Relaxed surfaces of Er3CoI3 (P21/m)

Miller indices refer to the conventional cell with roughly a = 8.8 Å, b = 4.1 Å, c = 12.2 Å, beta = 93.5°. A slab's termination, or an adsorbate's site, needn't be the most stable one. Unless it was free, the lattice is the bulk crystal's, which may come from another functional.

A (001) slab (2 Co, 6 Er and 6 I atoms), relaxed in r2SCAN+rVV10:
14
Lattice="4.0608 0 0 0 8.5879 0 0 0 24.5547" pbc="T T F"
I 1.015 1.507 7.55
I 1.015 5.867 7.84
Er 3.046 8.016 8.605
I 3.046 3.786 10.637
Er 1.015 1.258 10.769
Er 1.015 6.514 11.116
Co 3.046 8.244 11.224
Co 1.015 0.344 13.331
Er 3.046 2.074 13.439
Er 3.046 7.33 13.786
I 1.015 4.802 13.918
Er 1.015 0.572 15.95
I 3.046 2.721 16.715
I 3.046 7.081 17.004

A (100) slab (4 Co, 12 Er and 12 I atoms), relaxed in r2SCAN+rVV10:
28
Lattice="4.0608 0 0 0 11.8674 0 0 0 31.0791" pbc="T T F"
I 1.015 10.356 7.502
I 1.015 3.875 8.075
Er 1.015 0.977 9.284
I 3.046 7.089 9.867
Er 3.046 10.281 10.029
Er 3.046 3.628 10.419
Co 3.046 1.024 10.929
Co 1.015 10.821 11.65
Er 1.015 8.181 12.024
Er 1.015 1.589 12.502
I 1.015 4.784 12.492
Er 3.046 10.823 13.353
I 3.046 7.74 14.281
I 3.046 1.928 14.949
I 1.015 10.632 16.13
I 1.015 4.82 16.798
Er 1.015 1.737 17.726
I 3.046 7.776 18.587
Er 3.046 10.971 18.577
Er 3.046 4.379 19.056
Co 3.046 1.739 19.429
Co 1.015 11.536 20.15
Er 1.015 8.931 20.66
Er 1.015 2.278 21.05
I 1.015 5.47 21.212
Er 3.046 11.583 21.795
I 3.046 8.684 23.005
I 3.046 2.204 23.577

A (10-2) slab (6 Co, 18 Er and 18 I atoms), relaxed in r2SCAN+rVV10:
42
Lattice="4.0608 0 0 0 20.0745 0 0 0 34.8309" pbc="T T F"
I 3.046 4.791 7.71
I 1.015 8.626 9.226
Er 1.015 3.657 9.752
I 3.046 1.456 10.355
Er 3.046 6.418 10.463
Co 1.015 5.327 11.794
Er 1.015 8.373 12.273
Er 3.046 3.874 12.672
I 3.046 17.839 12.671
Co 3.046 6.989 13.174
I 1.015 1.383 13.868
I 1.015 10.93 14.053
Er 1.015 5.958 14.479
Er 1.015 16.756 14.73
Er 3.046 8.796 15.117
I 3.046 14.558 15.321
Er 3.046 19.496 15.44
I 3.046 4.022 16.039
Co 1.015 18.468 16.746
Er 1.015 1.593 17.181
I 1.015 7.582 17.211
I 3.046 11.01 17.62
Er 3.046 16.998 17.65
Co 3.046 0.123 18.085
I 1.015 14.57 18.792
Er 1.015 19.17 19.391
I 1.015 4.034 19.51
Er 1.015 9.796 19.714
Er 3.046 1.836 20.101
Er 3.046 12.633 20.352
I 3.046 7.662 20.778
I 3.046 17.209 20.963
Co 1.015 11.603 21.657
I 1.015 0.753 22.159
Er 1.015 14.717 22.159
Er 3.046 10.219 22.558
Co 3.046 13.265 23.037
Er 1.015 12.174 24.368
I 1.015 17.136 24.476
Er 3.046 14.935 25.079
I 3.046 9.965 25.605
I 1.015 13.801 27.121

A (10-1) slab (4 Co, 12 Er and 12 I atoms), relaxed in r2SCAN+rVV10:
28
Lattice="4.0608 0 0 0 14.0769 0 0 0 30.5614" pbc="T T F"
I 3.046 6.501 7.77
I 1.015 10.631 7.859
Er 3.046 8.985 9.78
Er 1.015 6.148 10.078
Er 1.015 11.444 10.807
I 3.046 4.274 11.388
Co 1.015 8.429 11.41
I 1.015 0.384 11.571
Co 3.046 10.46 12.134
Er 3.046 7.382 12.739
Er 3.046 12.838 13.319
Er 1.015 9.957 13.723
I 1.015 5.482 14.686
I 3.046 1.735 14.859
I 1.015 12.452 15.703
I 3.046 8.705 15.875
Er 3.046 4.23 16.838
Er 1.015 1.349 17.243
Er 1.015 6.805 17.822
Co 1.015 3.727 18.428
I 3.046 13.802 18.99
Co 3.046 5.757 19.151
I 1.015 9.912 19.174
Er 3.046 2.743 19.754
Er 3.046 8.039 20.483
Er 1.015 5.202 20.782
I 3.046 3.556 22.702
I 1.015 7.686 22.792

A (101) slab (4 Co, 12 Er and 12 I atoms), relaxed in r2SCAN+rVV10:
28
Lattice="4.0608 0 0 0 15.1992 0 0 0 31.7116" pbc="T T F"
I 1.015 1.369 7.685
Er 3.046 2.436 9.786
I 1.015 11.78 10.32
Er 1.015 14.839 10.372
I 1.015 4.604 10.632
Co 3.046 0.633 11.683
Er 3.046 13.184 12.436
Er 1.015 2.024 12.623
Co 1.015 14.566 13.438
I 3.046 10.522 14.125
I 1.015 7.059 14.34
I 3.046 3.665 14.462
Er 3.046 0.344 14.835
Er 1.015 12.626 15.27
Er 3.046 7.966 16.442
Er 1.015 5.049 16.876
I 1.015 1.728 17.249
I 3.046 13.533 17.372
I 1.015 10.07 17.587
Co 3.046 6.026 18.273
Er 3.046 3.369 19.089
Er 1.015 7.408 19.276
Co 1.015 4.759 20.029
I 3.046 0.789 21.08
Er 3.046 5.753 21.339
I 3.046 8.812 21.391
Er 1.015 2.957 21.925
I 3.046 4.024 24.026

A (20-1) slab (6 Co, 18 Er and 18 I atoms), relaxed in r2SCAN+rVV10 with the first 24 atoms held:
42
Lattice="4.0608 0 0 0 24.5812 0 0 0 31.6588" pbc="T T F"
Er 3.046 14.854 12.178
I 3.046 18.232 12.989
I 3.046 6.19 13.164
Er 1.015 12.2 13.3
Er 3.046 9.406 13.373
Er 3.046 21.173 14.226
Er 1.015 23.967 14.153
I 1.015 2.603 14.362
I 1.015 15.141 14.538
Er 1.015 18.52 15.348
I 3.046 11.651 15.754
Co 3.046 23.383 15.782
I 1.015 8.266 15.905
Co 1.015 21.116 15.877
Er 3.046 1.397 16.311
I 3.046 4.776 17.121
I 3.046 17.314 17.297
Er 1.015 23.325 17.433
Er 3.046 20.531 17.506
Er 1.015 10.511 18.286
Er 3.046 7.717 18.358
I 1.015 13.727 18.495
I 1.015 1.685 18.67
Er 1.015 5.063 19.48
I 1.015 10.946 7.665
I 3.046 7.023 8.938
Er 3.046 10.061 10.034
Er 1.015 12.793 10.103
I 1.015 15.941 10.085
Er 1.015 7.449 11.225
Co 1.015 10.003 11.744
Co 3.046 12.251 11.668
I 1.015 22.029 11.812
I 3.046 22.47 19.847
Co 3.046 9.914 19.915
Co 1.015 7.666 19.99
Er 3.046 12.468 20.434
I 3.046 3.976 21.573
Er 3.046 7.125 21.556
Er 1.015 9.857 21.625
I 1.015 12.894 22.721
I 3.046 8.971 23.993

A (201) slab (6 Co, 18 Er and 18 I atoms), relaxed in r2SCAN+rVV10 with the first 26 atoms held:
42
Lattice="4.0608 0 0 0 25.8833 0 0 0 31.6907" pbc="T T F"
I 3.046 20.978 12.3
Er 1.015 1.852 12.467
Co 1.015 25.042 12.681
I 1.015 11.688 13.06
Er 1.015 14.935 13.458
Er 3.046 17.861 13.834
Er 1.015 22.706 13.932
Er 3.046 25.632 14.308
I 3.046 2.996 14.706
Co 3.046 15.525 15.085
Er 3.046 12.832 15.299
I 1.015 6.344 15.489
I 1.015 19.589 15.466
I 3.046 9.778 16.225
I 3.046 23.023 16.201
Er 1.015 16.536 16.392
Co 1.015 13.842 16.606
I 1.015 0.488 16.984
Er 1.015 3.736 17.383
Er 3.046 6.661 17.759
Er 1.015 11.507 17.856
Er 3.046 14.432 18.233
I 3.046 17.68 18.631
Co 3.046 4.326 19.01
Er 3.046 1.632 19.223
I 1.015 8.389 19.391
I 1.015 2.535 7.542
I 1.015 23.077 8.965
Er 1.015 0.159 9.671
Er 3.046 3.018 9.848
Co 3.046 0.791 11.199
I 1.015 4.88 11.235
Er 3.046 23.975 11.348
I 1.015 17.38 11.509
I 3.046 11.987 20.182
Er 1.015 5.393 20.342
Co 1.015 2.693 20.492
I 3.046 24.487 20.455
Er 1.015 0.466 21.843
Er 3.046 3.325 22.019
I 3.046 6.29 22.726
I 3.046 0.949 24.149
